Relaxed structures: Fm-3m LaSb(100) on P42/mnm ZnSb2O6(100)

2 cells of LaSb(100) on 1 of ZnSb2O6(100), with [011] along [010]; the film is strained by +0.9% and +0.6% in the plane and +0.1% along its normal. The learned potential PET-MAD placed the film on the substrate, for up to three pairs of terminations. DFT then relaxed up to 6 Å on each side of the interface, with the rest of the substrate held and the rest of the film rigid, and the same atoms of each slab alone.

The interface (8 La, 48 O, 24 Sb and 8 Zn atoms), relaxed in r2SCAN+rVV10:
88
Lattice="4.6675 0 0 0 9.299 0 0 0 44.8" pbc="T T F"
O 2.943 2.947 7.192
O 2.948 6.352 7.193
O 3.112 0 7.354
Zn 2.572 4.65 8.031
Sb 2.387 1.566 8.341
Sb 2.388 7.731 8.341
O 1.287 0 9.056
O 1.242 3.003 9.135
O 1.242 6.295 9.133
O 3.666 1.577 9.805
O 3.711 4.65 9.759
O 3.665 7.724 9.806
Sb 4.65 3.098 10.64
Sb 4.65 6.203 10.639
Zn 0.031 0.002 10.693
O 0.886 4.651 11.511
O 0.945 1.612 11.562
O 0.945 7.689 11.562
O 3.228 0.001 12.117
O 3.271 3.051 12.074
O 3.272 6.248 12.075
Sb 2.334 1.559 12.992
Zn 2.334 4.65 12.992
Sb 2.334 7.74 12.992
O 1.449 0 13.877
O 1.404 3.04 13.922
O 1.404 6.259 13.922
O 3.737 1.609 14.396
O 3.783 4.65 14.441
O 3.737 7.689 14.396
Zn 0 0 15.326
Sb 0 3.091 15.326
Sb 0 6.208 15.326
O 0.885 4.65 16.21
O 0.93 1.609 16.256
O 0.93 7.689 16.256
O 3.264 3.04 16.73
O 3.264 6.259 16.73
O 3.218 0 16.775
Sb 2.334 1.559 17.66
Zn 2.334 4.65 17.66
Sb 2.334 7.74 17.66
O 1.449 0 18.544
O 1.404 3.04 18.59
O 1.404 6.259 18.59
O 3.737 1.609 19.063
O 3.783 4.65 19.109
O 3.737 7.689 19.063
Zn 0 0 19.993
Sb 0 3.091 19.993
Sb 0 6.208 19.993
O 0.952 1.598 20.881
O 0.896 4.654 20.879
O 0.928 7.687 20.909
O 3.313 3.048 21.43
O 3.267 6.24 21.443
O 3.248 9.249 21.477
Sb 2.35 1.549 22.271
Sb 2.281 7.702 22.345
Zn 2.373 4.672 22.427
O 1.391 0.025 23.13
O 1.401 3.042 23.163
O 1.285 6.289 23.295
O 3.617 1.573 23.797
O 3.557 7.641 23.855
O 3.803 4.643 24.006
Zn 4.515 9.267 24.345
Sb 0.152 3.076 24.704
Sb 0.037 6.288 24.888
O 0.85 8.051 25.525
O 1.197 4.805 25.587
La 1.359 8.697 27.638
O 1.12 1.712 27.682
Sb 3.684 6.344 27.671
Sb 3.664 1.705 27.771
La 1.394 4.018 27.779
La 3.765 6.337 31.014
La 3.774 1.675 31.074
Sb 1.425 4.025 31.097
Sb 1.426 8.64 31.052
Sb 3.753 1.677 34.3
La 1.431 4.005 34.335
Sb 3.753 6.327 34.3
La 1.431 8.655 34.335
La 3.759 1.684 37.455
La 3.759 6.333 37.455
Sb 1.421 4.005 37.612
Sb 1.421 8.654 37.612

The strained slab of Fm-3m LaSb(100) alone (8 La and 8 Sb atoms), relaxed in r2SCAN+rVV10:
16
Lattice="4.6675 0 0 0 9.299 0 0 0 23.04" pbc="T T F"
Sb 3.758 1.638 6.591
Sb 3.758 6.287 6.591
La 1.426 3.963 6.724
La 1.426 8.613 6.724
La 3.761 1.634 9.863
Sb 1.427 3.959 9.905
La 3.761 6.284 9.863
Sb 1.427 8.609 9.905
Sb 3.758 1.626 13.129
Sb 3.758 6.275 13.129
La 1.435 3.953 13.163
La 1.435 8.603 13.163
La 3.764 1.632 16.283
La 3.764 6.282 16.283
Sb 1.426 3.953 16.441
Sb 1.426 8.603 16.441
